Relaxed crystal structures

RbSnP (P63mc), relaxed in r2SCAN+rVV10:
{"group": "P6_3mc", "cell": {"a": 4.024, "c": 13.229}, "sites": [["Rb", "2b", "1/3", "2/3", 0], ["Sn", "2a", 0, 0, 0.2263], ["P", "2b", "1/3", "2/3", 0.3207]]}
